Relaxed structures: R-3m TlBiS2(0001) on F-43m GaAs(111)A

4 cells of TlBiS2(0001) on 4 of GaAs(111)A, with [11-20] along [10-1]; the film is strained by −2.6% and −2.6% in the plane and +2.7% along its normal. The learned potential PET-MAD placed the film on the substrate, for up to three pairs of terminations. DFT then relaxed up to 6 Å on each side of the interface, with the rest of the substrate held and the rest of the film rigid, and the same atoms of each slab alone.

The interface (28 As, 12 Bi, 28 Ga, 24 S and 12 Tl atoms), relaxed in r2SCAN+rVV10:
104
Lattice="7.9899 0 0 3.9949 6.9194 0 0 0 60.48" pbc="T T F"
Ga 7.988 0.003 7.376
As 3.997 2.302 8.241
As 7.989 2.205 8.666
As 5.909 5.815 8.655
As 10.079 5.814 8.662
Ga 3.997 0.145 9.324
Ga 2.13 3.381 9.318
Ga 5.86 3.387 9.323
Ga 4.004 6.919 9.884
As 9.984 3.462 11.849
As 5.996 3.461 11.852
As 7.991 6.913 11.851
As 3.994 6.918 12.187
Ga 1.998 1.153 12.74
Ga 5.992 1.153 12.74
Ga 3.995 4.613 12.74
Ga 7.99 4.613 12.74
As 1.998 1.153 15.186
As 5.992 1.153 15.186
As 3.995 4.613 15.186
As 7.99 4.613 15.186
Ga 3.995 2.307 16.002
Ga 7.99 2.307 16.002
Ga 5.992 5.766 16.002
Ga 9.987 5.766 16.002
As 3.995 2.307 18.448
As 7.99 2.307 18.448
As 5.992 5.766 18.448
As 9.987 5.766 18.448
Ga 0 0 19.264
Ga 3.995 0 19.264
Ga 1.998 3.46 19.264
Ga 5.992 3.46 19.264
As 0 0 21.71
As 3.995 0 21.71
As 1.998 3.46 21.71
As 5.992 3.46 21.71
Ga 1.998 1.153 22.526
Ga 5.992 1.153 22.526
Ga 3.995 4.613 22.526
Ga 7.99 4.613 22.526
As 1.99 1.147 24.972
As 5.998 1.151 24.972
As 3.991 4.615 24.952
As 7.99 4.611 24.98
Ga 3.992 2.31 25.762
Ga 7.989 2.301 25.833
Ga 5.981 5.758 25.81
Ga 9.996 5.766 25.815
As 7.974 2.083 28.33
As 3.979 2.321 28.255
As 5.745 5.9 28.268
As 10.249 5.934 28.275
Ga 6.109 3.563 28.434
Ga 9.848 3.583 28.437
Ga 7.988 6.763 28.555
Tl 3.992 6.906 30.941
Tl 7.977 6.892 31.321
S 3.972 2.23 32.904
S 7.966 2.259 32.944
S 5.999 5.689 32.895
S 9.947 5.692 32.892
Bi 1.97 1.103 34.498
Bi 5.97 1.103 34.5
Bi 7.965 4.537 34.532
Bi 3.969 4.543 34.596
S 2 3.401 36.138
S 5.955 3.404 36.136
S 3.972 6.822 36.133
S 7.967 6.853 36.168
Tl 3.958 2.229 38.32
Tl 7.953 2.229 38.32
Tl 5.955 5.689 38.32
Tl 9.95 5.689 38.32
S 1.956 1.075 40.478
S 5.951 1.075 40.478
S 3.953 4.535 40.478
S 7.948 4.535 40.478
Bi 1.958 3.383 42.097
Bi 5.953 3.383 42.097
Bi 3.956 6.843 42.097
Bi 7.951 6.843 42.097
S 3.955 2.23 43.718
S 7.95 2.23 43.718
S 5.953 5.69 43.718
S 9.948 5.69 43.718
Tl 1.96 1.076 45.872
Tl 5.955 1.076 45.872
Tl 3.958 4.535 45.872
Tl 7.953 4.535 45.872
S 1.955 3.34 48.046
S 5.95 3.34 48.046
S 7.948 6.889 48.019
S 11.943 6.889 48.019
Bi 3.953 2.229 49.633
Bi 7.948 2.229 49.633
Bi 5.953 5.678 49.657
Bi 9.948 5.678 49.657
S 3.955 4.571 51.24
S 7.95 4.571 51.24
S 1.957 1.042 51.285
S 5.952 1.042 51.285
Tl 3.96 6.794 53.139
Tl 7.955 6.794 53.139

The strained slab of R-3m TlBiS2(0001) alone (12 Bi, 24 S and 12 Tl atoms), relaxed in r2SCAN+rVV10:
48
Lattice="7.9899 0 0 3.9949 6.9194 0 0 0 35.84" pbc="T T F"
Tl 7.967 6.9 6.944
Tl 11.962 6.901 6.947
S 5.969 5.716 8.716
S 9.962 5.715 8.716
S 3.972 2.216 8.767
S 7.968 2.218 8.769
Bi 1.972 1.097 10.338
Bi 5.966 1.097 10.337
Bi 3.968 4.543 10.39
Bi 7.963 4.543 10.391
S 1.977 3.413 11.961
S 5.973 3.413 11.961
S 3.974 6.822 11.99
S 7.969 6.822 11.99
Tl 3.969 2.229 14.148
Tl 7.964 2.229 14.148
Tl 5.966 5.689 14.148
Tl 9.961 5.689 14.148
S 1.967 1.076 16.305
S 5.962 1.076 16.305
S 3.964 4.535 16.305
S 7.959 4.535 16.305
Bi 1.97 3.384 17.925
Bi 5.965 3.384 17.925
Bi 3.967 6.843 17.925
Bi 7.962 6.843 17.925
S 3.967 2.23 19.545
S 7.962 2.23 19.545
S 5.964 5.69 19.545
S 9.959 5.69 19.545
Tl 1.972 1.076 21.699
Tl 5.966 1.076 21.699
Tl 3.969 4.536 21.699
Tl 7.964 4.536 21.699
S 7.959 6.89 23.846
S 11.954 6.89 23.846
S 1.966 3.34 23.873
S 5.961 3.34 23.873
Bi 3.965 2.23 25.461
Bi 7.96 2.23 25.461
Bi 5.964 5.678 25.484
Bi 9.959 5.678 25.484
S 1.968 1.042 27.112
S 5.963 1.042 27.112
S 3.967 4.572 27.067
S 7.962 4.572 27.067
Tl 3.972 6.794 28.966
Tl 7.967 6.794 28.966

The interface (28 As, 12 Bi, 28 Ga, 24 S and 12 Tl atoms), relaxed in r2SCAN+rVV10:
104
Lattice="7.9899 0 0 3.9949 6.9194 0 0 0 60.48" pbc="T T F"
As 4.051 2.331 7.557
As 7.944 2.33 7.559
As 5.997 5.704 7.554
Ga 5.997 3.459 8.634
Ga 0.418 0.232 8.656
Ga 3.59 0.231 8.653
Ga 2.004 2.982 8.653
As 5.994 3.458 11.088
As 9.989 3.481 11.062
As 8.008 6.909 11.066
As 11.969 6.908 11.065
Ga 1.998 1.155 11.89
Ga 5.993 1.17 11.886
Ga 4.011 4.605 11.887
Ga 7.975 4.605 11.886
As 1.998 1.153 14.344
As 5.992 1.153 14.344
As 3.995 4.613 14.344
As 7.99 4.613 14.344
Ga 3.995 2.307 15.159
Ga 7.99 2.307 15.159
Ga 5.992 5.766 15.159
Ga 9.987 5.766 15.159
As 3.995 2.307 17.606
As 7.99 2.307 17.606
As 5.992 5.766 17.606
As 9.987 5.766 17.606
Ga 0 0 18.421
Ga 3.995 0 18.421
Ga 1.998 3.46 18.421
Ga 5.992 3.46 18.421
As 0 0 20.868
As 3.995 0 20.868
As 1.998 3.46 20.868
As 5.992 3.46 20.868
Ga 1.998 1.153 21.683
Ga 5.992 1.153 21.683
Ga 3.995 4.613 21.683
Ga 7.99 4.613 21.683
As 1.998 1.153 24.13
As 5.992 1.153 24.13
As 3.995 4.613 24.13
As 7.99 4.613 24.13
Ga 3.999 2.299 24.915
Ga 9.992 5.768 24.94
Ga 7.99 2.313 25
Ga 5.99 5.768 24.951
As 4.111 2.309 27.356
As 5.85 5.657 27.411
As 10.036 5.775 27.412
As 7.892 2.418 27.479
Ga 7.893 6.862 27.713
Ga 2.047 3.378 28.079
Ga 8.001 0.16 28.305
Ga 5.95 3.438 28.792
Tl 3.391 4.154 30.383
As 4.752 6.556 30.582
Tl 7.666 5.305 30.686
S 7.907 0.666 32.439
S 3.918 0.672 32.682
S 9.933 4.168 32.748
S 5.958 4.137 32.772
Bi 5.921 6.474 34.224
Bi 9.899 6.47 34.153
Bi 7.88 3.042 34.332
Bi 3.919 2.999 34.43
S 7.949 5.278 35.812
S 3.933 5.292 35.936
S 1.975 1.843 35.989
S 5.96 1.874 35.961
Tl 3.943 0.684 38.095
Tl 7.938 0.684 38.095
Tl 5.941 4.143 38.095
Tl 9.936 4.143 38.095
S 3.939 2.99 40.253
S 7.934 2.99 40.253
S 5.936 6.449 40.253
S 9.931 6.449 40.253
Bi 1.944 1.838 41.872
Bi 5.939 1.838 41.872
Bi 3.941 5.298 41.872
Bi 7.936 5.298 41.872
S 3.941 0.684 43.493
S 7.936 0.684 43.493
S 5.939 4.144 43.493
S 9.934 4.144 43.493
Tl 3.943 2.99 45.647
Tl 7.938 2.99 45.647
Tl 5.941 6.45 45.647
Tl 9.936 6.45 45.647
S 1.941 1.795 47.821
S 5.936 1.795 47.821
S 3.939 5.344 47.794
S 7.934 5.344 47.794
Bi 3.939 0.684 49.408
Bi 7.934 0.684 49.408
Bi 5.939 4.132 49.432
Bi 9.934 4.132 49.432
S 3.941 3.026 51.015
S 7.936 3.026 51.015
S 5.938 6.416 51.06
S 9.933 6.416 51.06
Tl 3.946 5.248 52.914
Tl 7.941 5.248 52.914
